Relaxed structures from a DFT study of interstitial K at the Frank partial of interstitial type in Si (Fd-3m)

They can include metastable forms and reference structures, such as a clean host or a free molecule. Learned potentials proposed many of the starting structures, and made any amorphous part.

The defect in the dipole's cell (KSi624, charge +1), relaxed in r2SCAN:
625
Lattice="20.0514 -20.3168 -0.0005 20.2121 20.3168 -0.0013 0 0 15.3992" pbc="T T T"
Si 25.351 -12.401 0.019
Si 18.638 -9.761 0.018
Si 14.109 -9.167 0.005
Si 20.886 -9.015 0.039
Si 14.125 -6.774 0.044
Si 25.555 6.786 0.047
Si 18.795 9.022 0.036
Si 25.575 9.177 0.005
Si 21.043 9.77 0.017
Si 14.335 12.408 0.012
Si 25.357 -10.06 0.058
Si 27.641 -9.536 0.101
Si 27.627 -7.158 0.112
Si 20.904 -6.664 0.08
Si 29.908 -6.636 0.104
Si 23.181 -5.979 0.099
Si 16.358 -5.9 0.069
Si 29.859 -4.274 0.122
Si 23.202 -3.601 0.136
Si 16.369 -3.519 0.12
Si 11.794 -2.812 0.121
Si 18.645 -2.738 0.131
Si 21.027 2.751 0.133
Si 27.891 2.822 0.134
Si 23.305 3.531 0.124
Si 16.445 3.607 0.141
Si 23.321 5.911 0.071
Si 16.49 5.983 0.099
Si 9.775 6.563 0.131
Si 18.768 6.671 0.08
Si 12.039 7.144 0.117
Si 12.036 9.525 0.097
Si 14.318 10.062 0.054
Si 25.478 -2.892 0.156
Si 18.699 -0.366 0.196
Si 20.973 0.379 0.198
Si 14.161 2.896 0.168
Si 9.758 4.167 0.176
Si 25.511 -0.47 0.288
Si 14.17 0.475 0.281
Si 11.912 -0.294 0.425
Si 27.777 0.299 0.452
Si 8.31 -1.341 1.472
Si 31.391 1.319 1.486
K 30.964 -2.012 1.555
Si 6.024 -1.137 1.595
Si 33.82 -1.097 1.637
Si 33.685 1.159 1.596
Si 19.76 -19.147 1.745
Si 35.909 -1.95 1.739
Si 5.962 1.124 1.653
Si 3.854 1.956 1.735
Si 37.825 1.981 1.726
Si 22.106 18.347 1.727
Si 19.961 19.16 1.742
Si 17.564 -15.995 1.834
Si 6.388 -4.772 1.839
Si 8.504 -3.638 1.84
Si 31.189 3.63 1.84
Si 33.306 4.776 1.838
Si 19.941 15.215 1.845
Si 22.136 16.006 1.83
Si 24.121 -16.061 1.867
Si 19.758 -15.206 1.852
Si 26.44 -13.252 1.944
Si 13.075 -13.213 1.869
Si 19.747 -12.877 1.897
Si 15.259 -12.235 1.888
Si 21.98 -12.155 1.919
Si 15.264 -9.877 1.926
Si 10.803 -9.578 1.893
Si 17.492 -9.021 1.948
Si 10.851 -7.199 1.888
Si 33.314 -4.7 1.857
Si 35.623 -4.242 1.851
Si 6.365 4.739 1.897
Si 28.836 7.206 1.89
Si 22.191 9.03 1.945
Si 28.883 9.586 1.892
Si 24.419 9.886 1.926
Si 17.705 12.156 1.911
Si 24.43 12.243 1.885
Si 19.94 12.884 1.891
Si 26.613 13.219 1.865
Si 13.243 13.281 1.931
Si 28.735 -10.439 2.03
Si 21.989 -9.823 1.962
Si 24.261 -9.207 1.986
Si 30.999 -7.5 2.038
Si 24.263 -6.852 2.023
Si 17.506 -6.659 1.99
Si 12.97 -6.033 1.972
Si 19.766 -5.884 2.009
Si 12.96 -3.596 2.036
Si 26.718 3.612 2.044
Si 19.91 5.894 2.008
Si 26.712 6.048 1.976
Si 13.105 6.21 2.046
Si 22.171 6.669 1.991
Si 15.384 6.831 2.02
Si 8.692 7.498 2.041
Si 15.407 9.194 1.98
Si 17.682 9.821 1.957
Si 10.952 10.439 2.029
Si 26.539 -6.258 2.05
Si 26.424 -3.866 2.106
Si 19.793 -3.52 2.053
Si 22.077 -2.788 2.074
Si 15.218 -2.736 2.052
Si 22.111 -0.411 2.13
Si 17.561 0.423 2.128
Si 17.588 2.8 2.07
Si 24.458 2.751 2.058
Si 10.791 3.159 2.135
Si 19.875 3.531 2.053
Si 13.068 3.803 2.083
Si 28.645 -3.285 2.198
Si 15.296 -0.34 2.179
Si 24.378 0.355 2.183
Si 10.88 0.722 2.423
Si 28.656 -0.682 2.554
Si 8.833 -0.07 3.333
Si 30.837 0.143 3.438
Si 5.049 -1.93 3.541
Si 34.673 1.945 3.543
Si 2.897 -1.159 3.643
Si 36.827 1.177 3.645
Si 7.162 1.595 3.572
Si 20.772 -18.341 3.674
Si 32.662 -1.5 3.676
Si 36.882 -1.134 3.667
Si 2.857 1.154 3.659
Si 18.961 18.354 3.676
Si 20.837 -16 3.772
Si 23.053 -15.262 3.795
Si 16.471 -15.226 3.766
Si 16.428 -12.905 3.809
Si 23.077 -12.949 3.841
Si 18.64 -12.1 3.826
Si 11.949 -10.235 3.818
Si 9.703 -6.544 3.803
Si 5.186 -4.219 3.754
Si 9.727 -4.154 3.787
Si 32.251 -3.818 3.816
Si 7.447 3.882 3.818
Si 29.969 4.161 3.794
Si 34.514 4.234 3.755
Si 29.985 6.553 3.805
Si 32.119 7.718 3.797
Si 27.736 10.244 3.817
Si 21.051 12.11 3.82
Si 27.783 12.608 3.794
Si 23.263 12.917 3.805
Si 16.614 12.961 3.831
Si 23.231 15.238 3.761
Si 16.644 15.275 3.781
Si 18.864 16.013 3.764
Si 25.357 -12.393 3.87
Si 25.365 -10.05 3.909
Si 18.638 -9.76 3.87
Si 14.109 -9.166 3.854
Si 20.886 -9.014 3.891
Si 14.125 -6.774 3.893
Si 20.903 -6.663 3.933
Si 16.358 -5.9 3.919
Si 23.321 5.912 3.92
Si 16.49 5.983 3.948
Si 18.768 6.671 3.929
Si 25.555 6.787 3.898
Si 18.795 9.022 3.885
Si 25.575 9.178 3.854
Si 12.036 9.525 3.95
Si 21.043 9.77 3.866
Si 14.317 10.064 3.899
Si 14.333 12.41 3.854
Si 27.652 -9.519 3.953
Si 27.646 -7.136 3.975
Si 29.917 -6.557 3.977
Si 23.18 -5.976 3.956
Si 29.91 -4.155 4.035
Si 23.191 -3.598 4.012
Si 16.369 -3.519 3.97
Si 11.794 -2.812 3.97
Si 18.644 -2.738 3.983
Si 18.698 -0.366 4.045
Si 20.972 0.379 4.049
Si 21.026 2.751 3.983
Si 14.161 2.896 4.017
Si 27.873 2.863 3.998
Si 23.303 3.532 3.976
Si 16.446 3.607 3.991
Si 9.758 4.167 4.026
Si 9.775 6.564 3.981
Si 12.039 7.144 3.967
Si 25.461 -2.882 4.06
Si 14.17 0.475 4.13
Si 25.471 -0.453 4.157
Si 11.912 -0.294 4.274
Si 27.703 0.378 4.374
Si 8.313 -1.341 5.32
Si 6.028 -1.137 5.442
Si 31.424 1.396 5.38
Si 5.964 1.124 5.502
Si 33.712 1.185 5.465
Si 19.765 -19.145 5.596
Si 35.907 -1.949 5.597
Si 33.824 -1.069 5.593
Si 3.856 1.957 5.583
Si 37.832 1.987 5.58
Si 22.111 18.347 5.578
Si 19.968 19.161 5.596
Si 24.123 -16.06 5.716
Si 17.568 -15.989 5.685
Si 19.763 -15.2 5.702
Si 13.081 -13.198 5.72
Si 19.754 -12.869 5.747
Si 15.264 -12.227 5.739
Si 10.803 -9.576 5.742
Si 10.851 -7.197 5.738
Si 6.39 -4.772 5.687
Si 33.326 -4.726 5.727
Si 35.626 -4.243 5.704
Si 8.505 -3.637 5.689
Si 31.192 3.685 5.709
Si 6.366 4.741 5.746
Si 33.318 4.795 5.694
Si 28.835 7.21 5.741
Si 28.883 9.589 5.741
Si 24.431 12.243 5.734
Si 19.941 12.883 5.74
Si 26.613 13.219 5.714
Si 19.942 15.214 5.693
Si 22.137 16.006 5.679
Si 26.442 -13.25 5.794
Si 21.988 -12.143 5.769
Si 15.266 -9.871 5.777
Si 22.004 -9.808 5.812
Si 24.279 -9.182 5.836
Si 17.493 -9.018 5.798
Si 17.506 -6.657 5.841
Si 12.97 -6.032 5.821
Si 26.707 6.059 5.833
Si 22.171 6.669 5.841
Si 22.191 9.03 5.795
Si 15.406 9.196 5.826
Si 17.682 9.821 5.805
Si 24.419 9.886 5.776
Si 17.706 12.156 5.759
Si 13.248 13.263 5.78
Si 28.736 -10.438 5.88
Si 30.997 -7.491 5.886
Si 24.295 -6.818 5.874
Si 26.575 -6.198 5.901
Si 19.766 -5.883 5.862
Si 26.604 -3.791 5.945
Si 12.959 -3.595 5.886
Si 19.785 -3.52 5.91
Si 22.064 -2.786 5.938
Si 15.217 -2.736 5.902
Si 17.588 2.8 5.919
Si 24.453 2.753 5.912
Si 19.875 3.531 5.904
Si 26.709 3.629 5.911
Si 13.068 3.803 5.932
Si 19.91 5.894 5.858
Si 13.105 6.21 5.895
Si 15.384 6.832 5.868
Si 8.693 7.499 5.89
Si 10.951 10.446 5.877
Si 28.881 -3.132 5.994
Si 22.095 -0.41 5.991
Si 15.297 -0.34 6.028
Si 17.561 0.424 5.978
Si 10.791 3.159 5.985
Si 24.354 0.357 6.055
Si 28.801 -0.692 6.309
Si 10.879 0.722 6.273
Si 8.832 -0.07 7.184
Si 30.865 0.09 7.199
Si 5.058 -1.93 7.389
Si 32.535 -1.579 7.431
Si 7.161 1.595 7.423
Si 34.688 1.97 7.406
Si 20.78 -18.338 7.522
Si 2.908 -1.158 7.489
Si 36.889 -1.137 7.519
Si 2.863 1.155 7.508
Si 36.835 1.177 7.496
Si 18.968 18.353 7.528
Si 20.84 -15.996 7.621
Si 23.055 -15.259 7.644
Si 16.479 -15.216 7.617
Si 5.189 -4.22 7.603
Si 9.726 -4.154 7.637
Si 32.244 -3.866 7.647
Si 34.522 4.254 7.612
Si 32.118 7.724 7.647
Si 27.782 12.61 7.644
Si 23.233 15.237 7.608
Si 16.65 15.272 7.632
Si 18.868 16.012 7.614
Si 16.433 -12.897 7.66
Si 23.08 -12.946 7.69
Si 25.358 -12.389 7.719
Si 18.646 -12.094 7.676
Si 11.949 -10.23 7.669
Si 18.644 -9.755 7.719
Si 14.109 -9.164 7.705
Si 20.892 -9.008 7.74
Si 14.124 -6.772 7.744
Si 9.703 -6.544 7.653
Si 7.447 3.881 7.668
Si 29.958 4.179 7.652
Si 29.981 6.566 7.661
Si 18.796 9.02 7.733
Si 25.574 9.182 7.707
Si 21.044 9.769 7.715
Si 14.319 10.06 7.749
Si 27.736 10.246 7.668
Si 21.053 12.109 7.669
Si 14.337 12.404 7.705
Si 23.265 12.916 7.654
Si 16.617 12.959 7.681
Si 25.369 -10.046 7.758
Si 27.653 -9.516 7.801
Si 27.648 -7.133 7.818
Si 20.912 -6.657 7.781
Si 29.912 -6.548 7.823
Si 23.19 -5.969 7.803
Si 16.357 -5.899 7.769
Si 23.226 -3.593 7.848
Si 16.366 -3.519 7.822
Si 11.793 -2.812 7.82
Si 18.639 -2.737 7.837
Si 21.024 2.753 7.836
Si 27.888 2.835 7.835
Si 23.302 3.534 7.83
Si 16.446 3.606 7.84
Si 23.32 5.914 7.772
Si 16.49 5.982 7.796
Si 9.775 6.564 7.83
Si 18.769 6.67 7.778
Si 25.552 6.793 7.754
Si 12.039 7.145 7.816
Si 12.036 9.527 7.797
Si 29.93 -4.148 7.873
Si 25.513 -2.881 7.879
Si 18.694 -0.365 7.9
Si 20.966 0.381 7.907
Si 14.161 2.895 7.867
Si 9.758 4.167 7.875
Si 25.506 -0.46 7.994
Si 14.17 0.474 7.98
Si 11.911 -0.294 8.124
Si 27.765 0.316 8.157
Si 8.312 -1.341 9.171
Si 31.406 1.365 9.171
Si 6.026 -1.138 9.295
Si 33.759 -1.104 9.334
Si 33.694 1.159 9.29
Si 19.776 -19.144 9.443
Si 35.867 -1.945 9.427
Si 5.963 1.123 9.353
Si 3.855 1.957 9.435
Si 37.845 1.988 9.425
Si 22.127 18.345 9.423
Si 19.99 19.162 9.435
Si 17.574 -15.988 9.534
Si 6.389 -4.772 9.538
Si 8.505 -3.638 9.539
Si 31.193 3.659 9.545
Si 33.308 4.798 9.54
Si 19.948 15.211 9.54
Si 22.143 16.004 9.527
Si 24.123 -16.06 9.567
Si 19.767 -15.198 9.551
Si 13.077 -13.196 9.569
Si 26.442 -13.25 9.643
Si 19.757 -12.868 9.597
Si 15.263 -12.226 9.588
Si 21.99 -12.141 9.618
Si 15.267 -9.87 9.626
Si 10.803 -9.575 9.593
Si 17.495 -9.016 9.647
Si 10.85 -7.196 9.588
Si 33.336 -4.731 9.566
Si 35.633 -4.244 9.552
Si 6.366 4.741 9.596
Si 28.831 7.216 9.594
Si 22.191 9.031 9.646
Si 28.881 9.593 9.594
Si 24.418 9.888 9.628
Si 17.71 12.152 9.607
Si 24.43 12.244 9.586
Si 19.944 12.881 9.589
Si 26.613 13.218 9.565
Si 13.25 13.26 9.628
Si 28.737 -10.437 9.728
Si 22.006 -9.806 9.661
Si 24.281 -9.18 9.685
Si 30.998 -7.49 9.728
Si 24.299 -6.817 9.723
Si 17.508 -6.655 9.69
Si 26.58 -6.197 9.747
Si 12.969 -6.032 9.672
Si 19.77 -5.881 9.709
Si 12.958 -3.595 9.736
Si 19.909 5.895 9.709
Si 26.712 6.048 9.68
Si 13.106 6.207 9.742
Si 22.171 6.67 9.693
Si 15.385 6.826 9.717
Si 8.693 7.5 9.739
Si 15.409 9.188 9.674
Si 17.684 9.817 9.654
Si 10.952 10.446 9.724
Si 26.614 -3.79 9.789
Si 19.797 -3.517 9.753
Si 28.895 -3.143 9.836
Si 22.084 -2.786 9.774
Si 15.214 -2.735 9.753
Si 22.114 -0.409 9.835
Si 17.558 0.425 9.83
Si 24.461 2.75 9.76
Si 17.587 2.801 9.77
Si 10.791 3.158 9.835
Si 19.874 3.532 9.755
Si 26.722 3.61 9.751
Si 13.068 3.801 9.781
Si 15.294 -0.34 9.88
Si 24.383 0.354 9.894
Si 28.811 -0.705 10.146
Si 10.879 0.721 10.123
Si 8.832 -0.07 11.035
Si 30.876 0.085 11.02
Si 5.054 -1.93 11.243
Si 32.544 -1.588 11.228
Si 34.693 1.967 11.217
Si 2.903 -1.159 11.344
Si 36.906 -1.139 11.328
Si 36.838 1.175 11.334
Si 7.161 1.594 11.273
Si 20.775 -18.34 11.377
Si 2.859 1.154 11.36
Si 34.523 4.25 11.447
Si 18.981 18.351 11.355
Si 20.839 -15.998 11.472
Si 23.054 -15.261 11.495
Si 16.479 -15.217 11.463
Si 16.433 -12.898 11.508
Si 23.078 -12.948 11.54
Si 18.645 -12.094 11.525
Si 11.949 -10.23 11.519
Si 9.703 -6.544 11.504
Si 5.188 -4.22 11.454
Si 9.725 -4.154 11.488
Si 32.247 -3.872 11.48
Si 7.447 3.881 11.517
Si 29.963 4.171 11.49
Si 29.982 6.561 11.505
Si 32.117 7.723 11.498
Si 27.735 10.246 11.521
Si 21.052 12.11 11.521
Si 14.343 12.389 11.545
Si 27.782 12.61 11.497
Si 23.264 12.918 11.506
Si 16.621 12.955 11.527
Si 23.232 15.238 11.461
Si 16.663 15.268 11.472
Si 18.878 16.011 11.459
Si 25.357 -12.392 11.569
Si 25.368 -10.048 11.607
Si 18.644 -9.755 11.568
Si 27.652 -9.52 11.649
Si 14.109 -9.164 11.554
Si 20.891 -9.009 11.589
Si 14.125 -6.772 11.593
Si 20.911 -6.658 11.63
Si 23.189 -5.971 11.65
Si 16.358 -5.899 11.618
Si 23.322 5.911 11.622
Si 16.489 5.983 11.648
Si 18.768 6.671 11.63
Si 25.555 6.786 11.6
Si 18.795 9.021 11.585
Si 25.575 9.178 11.556
Si 12.038 9.518 11.639
Si 21.043 9.77 11.567
Si 14.322 10.048 11.596
Si 27.647 -7.138 11.665
Si 29.913 -6.559 11.668
Si 29.934 -4.161 11.716
Si 23.226 -3.595 11.692
Si 16.368 -3.519 11.669
Si 25.511 -2.885 11.72
Si 11.793 -2.812 11.671
Si 18.643 -2.737 11.679
Si 18.699 -0.365 11.746
Si 20.974 0.38 11.75
Si 21.027 2.751 11.684
Si 27.895 2.824 11.685
Si 14.16 2.896 11.717
Si 23.306 3.531 11.677
Si 16.445 3.607 11.692
Si 9.758 4.165 11.725
Si 9.775 6.562 11.679
Si 12.039 7.139 11.663
Si 25.517 -0.465 11.845
Si 14.169 0.475 11.831
Si 11.911 -0.294 11.975
Si 27.784 0.3 12.006
Si 8.312 -1.341 13.022
Si 31.429 1.386 12.971
Si 6.026 -1.138 13.146
Si 33.861 -1.082 13.055
Si 33.714 1.176 13.112
Si 5.963 1.123 13.204
Si 19.761 -19.147 13.295
Si 35.934 -1.957 13.252
Si 3.855 1.955 13.286
Si 37.827 1.984 13.277
Si 22.109 18.347 13.276
Si 19.965 19.16 13.287
Si 24.122 -16.062 13.417
Si 17.567 -15.991 13.382
Si 19.761 -15.202 13.401
Si 13.081 -13.201 13.417
Si 19.752 -12.871 13.446
Si 15.263 -12.228 13.437
Si 10.803 -9.577 13.444
Si 10.851 -7.198 13.439
Si 6.388 -4.772 13.39
Si 33.362 -4.763 13.368
Si 35.65 -4.249 13.393
Si 8.504 -3.638 13.39
Si 31.197 3.668 13.388
Si 6.364 4.738 13.446
Si 33.317 4.792 13.385
Si 28.835 7.206 13.443
Si 28.883 9.586 13.444
Si 24.43 12.243 13.435
Si 19.941 12.883 13.441
Si 26.613 13.219 13.416
Si 19.944 15.214 13.394
Si 22.139 16.006 13.38
Si 26.439 -13.254 13.492
Si 21.986 -12.145 13.468
Si 15.266 -9.872 13.476
Si 22.001 -9.81 13.51
Si 24.276 -9.186 13.534
Si 17.494 -9.018 13.496
Si 17.507 -6.657 13.539
Si 12.97 -6.033 13.522
Si 26.713 6.044 13.528
Si 22.171 6.669 13.541
Si 22.191 9.03 13.496
Si 15.407 9.194 13.53
Si 17.682 9.82 13.506
Si 24.419 9.886 13.476
Si 17.707 12.155 13.459
Si 13.257 13.234 13.468
Si 28.734 -10.444 13.576
Si 31.005 -7.519 13.559
Si 24.293 -6.823 13.57
Si 26.573 -6.206 13.592
Si 19.767 -5.883 13.557
Si 26.599 -3.799 13.632
Si 12.96 -3.595 13.586
Si 19.791 -3.519 13.599
Si 22.073 -2.788 13.614
Si 15.218 -2.736 13.601
Si 24.461 2.746 13.609
Si 17.588 2.8 13.619
Si 19.875 3.531 13.603
Si 26.722 3.605 13.597
Si 13.068 3.803 13.632
Si 19.909 5.895 13.558
Si 13.105 6.21 13.594
Si 15.384 6.831 13.57
Si 8.691 7.495 13.589
Si 10.953 10.426 13.567
Si 28.879 -3.161 13.672
Si 22.112 -0.412 13.681
Si 15.296 -0.34 13.728
Si 24.38 0.35 13.737
Si 17.561 0.424 13.678
Si 10.791 3.159 13.685
Si 28.86 -0.714 14.009
Si 10.879 0.722 13.973
Si 30.973 0.087 14.805
Si 8.833 -0.07 14.885
Si 32.744 -1.594 14.959
Si 5.049 -1.929 15.092
Si 7.161 1.595 15.123
Si 34.66 1.946 15.085
Si 20.771 -18.343 15.224
Si 32.254 -3.919 15.249
Si 2.896 -1.159 15.193
Si 36.876 -1.137 15.199
Si 2.856 1.154 15.209
Si 36.817 1.175 15.19
Si 18.958 18.355 15.217
Si 20.835 -16.002 15.322
Si 23.05 -15.266 15.344
Si 16.472 -15.227 15.314
Si 5.186 -4.219 15.304
Si 9.726 -4.154 15.338
Si 29.966 4.155 15.341
Si 34.514 4.235 15.302
Si 32.119 7.715 15.346
Si 27.782 12.608 15.345
Si 23.231 15.239 15.311
Si 16.651 15.273 15.333
Si 18.868 16.013 15.314
Si 23.073 -12.954 15.39
Si 16.428 -12.906 15.358
Si 18.64 -12.101 15.375
Si 11.949 -10.236 15.369
Si 9.703 -6.544 15.353
Si 7.447 3.881 15.368
Si 29.986 6.549 15.356
Si 27.736 10.244 15.368
Si 21.051 12.111 15.371
Si 23.263 12.918 15.355
Si 16.616 12.96 15.38
